Relaxed structures: Fm-3m Cs2PbCl6(111) on Cmc21 Ag2GeS3(100)

2 cells of Cs2PbCl6(111) on 2 of Ag2GeS3(100), with [10-1] along [010]; the film is strained by +1.2% and −4.7% in the plane and +1.4% along its normal. The learned potential PET-MAD placed the film on the substrate, for up to three pairs of terminations. DFT then relaxed up to 6 Å on each side of the interface, with the rest of the substrate held and the rest of the film rigid, and the same atoms of each slab alone.

The interface (32 Ag, 48 Cl, 16 Cs, 16 Ge, 8 Pb and 48 S atoms), relaxed in r2SCAN+rVV10:
168
Lattice="0 6.995 0 -12.8606 0 0 0 0 60.48" pbc="T T F"
S -12.127 2.043 7.469
S -5.697 2.043 7.469
S -8.917 4.957 7.464
S -2.487 4.957 7.464
Ag -9.844 2.766 8.117
Ag -3.414 2.766 8.117
Ag -6.638 4.227 8.112
Ag -0.207 4.227 8.112
Ge -12.65 1.108 9.35
Ge -6.219 1.108 9.35
Ge -9.436 5.888 9.347
Ge -3.006 5.888 9.347
S -8.545 0.989 9.422
S -2.115 0.989 9.422
S -11.761 6.005 9.415
S -5.331 6.005 9.415
S -12.116 2.107 11.216
S -5.685 2.107 11.216
Ag -9.642 2.52 11.198
Ag -3.212 2.52 11.198
Ag -12.854 4.477 11.199
Ag -6.423 4.477 11.199
S -8.899 4.892 11.215
S -2.469 4.892 11.215
Ag -6.439 1.037 13.429
Ag -0.008 1.037 13.429
S -8.93 1.36 13.384
S -2.5 1.36 13.384
S -12.146 5.635 13.384
S -5.715 5.635 13.384
Ag -9.654 5.958 13.429
Ag -3.224 5.958 13.429
Ge -9.464 2.377 15.23
Ge -3.034 2.377 15.23
S -11.8 2.51 15.23
S -5.37 2.51 15.23
S -8.585 4.485 15.23
S -2.155 4.485 15.23
Ge -12.679 4.618 15.23
Ge -6.249 4.618 15.23
Ag -6.439 1.037 17.032
Ag -0.008 1.037 17.032
Ag -9.654 5.958 17.032
Ag -3.224 5.958 17.032
S -8.93 1.36 17.076
S -2.5 1.36 17.076
S -12.146 5.635 17.076
S -5.715 5.635 17.076
S -12.146 2.138 19.239
S -5.715 2.138 19.239
S -8.93 4.857 19.239
S -2.5 4.857 19.239
Ag -9.654 2.46 19.283
Ag -3.224 2.46 19.283
Ag -6.439 4.535 19.283
Ag -0.008 4.535 19.283
S -8.585 0.988 21.085
S -2.155 0.988 21.085
Ge -12.679 1.121 21.085
Ge -6.249 1.121 21.085
Ge -9.464 5.875 21.085
Ge -3.034 5.875 21.085
S -11.8 6.007 21.085
S -5.37 6.007 21.085
S -12.146 2.138 22.931
S -5.715 2.138 22.931
Ag -9.654 2.46 22.887
Ag -3.224 2.46 22.887
Ag -6.439 4.535 22.887
Ag -0.008 4.535 22.887
S -8.93 4.857 22.931
S -2.5 4.857 22.931
Ag -9.746 6.062 25.013
Ag -6.377 0.956 25.129
S -8.865 1.369 25.088
S -2.403 1.447 25.102
S -12.188 5.605 25.103
S -5.554 5.595 25.085
Ag -12.763 1.053 25.188
Ag -3.042 6.004 25.216
S -8.495 4.471 26.706
Ge -9.406 2.406 26.937
S -5.298 2.446 26.926
Ge -2.948 2.478 26.939
Ge -6.167 4.549 26.892
S -11.746 2.507 27.007
Ge -12.631 4.621 27.002
S -2.107 4.591 27.125
Ag -9.644 6.261 28.018
Ag -6.527 0.711 28.424
Ag -0.087 0.784 28.542
Ag -3.786 6.605 28.707
S -8.856 1.489 28.823
S -2.398 1.545 28.832
S -11.918 5.58 28.813
S -5.809 5.342 28.877
Cl -6.819 1.107 31.621
Cl -0.36 1.143 31.682
Cl -10.138 2.953 31.845
Cs -3.652 2.957 31.83
Cl -3.695 6.411 31.784
Cl -0.493 4.715 31.866
Cs -10.061 6.426 31.879
Cl -6.903 4.531 31.972
Pb -12.258 2.921 33.24
Pb -5.826 6.417 33.247
Cl -11.249 1.137 34.745
Cl -4.821 1.251 34.686
Cl -1.498 2.862 34.714
Cl -7.916 6.491 34.734
Cl -11.252 4.678 34.791
Cl -4.766 4.711 34.803
Cs -1.591 6.397 34.833
Cs -8.061 2.954 34.873
Cl -9.115 1.171 37.844
Cl -2.663 1.195 37.834
Cs -12.322 2.94 37.797
Cl -5.981 2.942 37.849
Cl -9.093 4.693 37.834
Cl -2.685 4.668 37.844
Cl -12.412 6.44 37.849
Cs -5.892 6.437 37.797
Pb -8.06 2.936 39.328
Pb -1.63 6.434 39.328
Cl -7.023 1.18 40.821
Cl -0.574 1.2 40.812
Cl -10.135 2.923 40.81
Cl -7.004 4.698 40.812
Cl -0.593 4.678 40.821
Cl -3.705 6.42 40.81
Cs -3.802 2.928 40.863
Cs -10.232 6.426 40.863
Cl -11.236 1.195 43.906
Cl -4.829 1.171 43.916
Cs -8.035 2.94 43.868
Cl -1.694 2.942 43.921
Cl -11.259 4.668 43.916
Cl -4.806 4.693 43.906
Cl -8.125 6.44 43.921
Cs -1.605 6.437 43.868
Pb -3.773 2.936 45.4
Pb -10.203 6.434 45.4
Cl -9.147 1.2 46.884
Cl -2.736 1.18 46.892
Cs -12.376 2.928 46.935
Cl -5.848 2.923 46.881
Cl -9.167 4.678 46.892
Cl -2.717 4.698 46.884
Cl -12.279 6.42 46.881
Cs -5.945 6.426 46.935
Cs -3.795 2.937 49.913
Cs -10.225 6.435 49.913
Cl -7.02 1.202 50.002
Cl -0.588 1.169 50.013
Cl -10.335 2.937 50.024
Cl -7.018 4.666 50.013
Cl -0.59 4.699 50.002
Cl -3.904 6.435 50.024
Pb -12.418 2.94 51.513
Pb -5.988 6.437 51.513
Cs -8.187 2.936 52.914
Cl -1.671 2.937 52.946
Cl -8.101 6.434 52.946
Cs -1.757 6.433 52.914
Cl -11.375 1.162 52.971
Cl -4.954 1.227 52.966
Cl -11.384 4.725 52.966
Cl -4.944 4.66 52.971

The strained slab of Fm-3m Cs2PbCl6(111) alone (48 Cl, 16 Cs and 8 Pb atoms), relaxed in r2SCAN+rVV10:
72
Lattice="0 6.995 0 -12.8606 0 0 0 0 34.56" pbc="T T F"
Cl -0.432 1.146 6.696
Cl -6.861 1.23 6.699
Cl -10.128 2.935 6.727
Cl -6.862 4.642 6.697
Cl -0.43 4.728 6.7
Cl -3.698 6.433 6.726
Cs -3.622 2.935 6.759
Cs -10.052 6.432 6.759
Pb -12.252 2.935 8.14
Pb -5.821 6.433 8.139
Cl -1.48 2.934 9.634
Cl -7.91 6.432 9.634
Cl -11.231 1.167 9.656
Cl -4.799 1.204 9.657
Cs -8.024 2.933 9.738
Cl -11.229 4.701 9.658
Cl -4.8 4.666 9.656
Cs -1.594 6.43 9.738
Cs -12.315 2.935 12.713
Cs -5.884 6.433 12.713
Cl -9.108 1.167 12.76
Cl -2.655 1.191 12.75
Cl -5.974 2.938 12.765
Cl -9.085 4.689 12.75
Cl -2.677 4.664 12.76
Cl -12.404 6.436 12.765
Pb -8.052 2.932 14.244
Pb -1.622 6.429 14.244
Cl -7.016 1.176 15.737
Cl -0.566 1.196 15.728
Cl -10.127 2.918 15.726
Cl -6.996 4.694 15.728
Cl -0.585 4.673 15.737
Cl -3.697 6.416 15.726
Cs -3.794 2.924 15.779
Cs -10.225 6.421 15.779
Cl -11.229 1.191 18.822
Cl -4.821 1.167 18.832
Cs -8.028 2.935 18.784
Cl -1.687 2.938 18.837
Cl -11.251 4.664 18.832
Cl -4.798 4.689 18.822
Cl -8.117 6.436 18.837
Cs -1.598 6.433 18.784
Pb -3.765 2.932 20.316
Pb -10.196 6.429 20.316
Cl -9.14 1.196 21.8
Cl -2.729 1.176 21.808
Cl -5.841 2.918 21.797
Cl -9.159 4.673 21.808
Cl -2.709 4.694 21.8
Cl -12.271 6.416 21.797
Cs -12.368 2.924 21.851
Cs -5.938 6.421 21.851
Cs -3.787 2.933 24.829
Cs -10.217 6.43 24.829
Cl -7.013 1.197 24.918
Cl -0.58 1.165 24.929
Cl -10.327 2.933 24.94
Cl -7.01 4.662 24.929
Cl -0.582 4.695 24.918
Cl -3.897 6.43 24.94
Pb -12.411 2.935 26.429
Pb -5.981 6.433 26.429
Cs -8.18 2.932 27.83
Cs -1.749 6.429 27.83
Cl -11.367 1.158 27.887
Cl -4.947 1.223 27.882
Cl -1.664 2.932 27.862
Cl -11.377 4.721 27.882
Cl -4.937 4.655 27.887
Cl -8.094 6.43 27.862
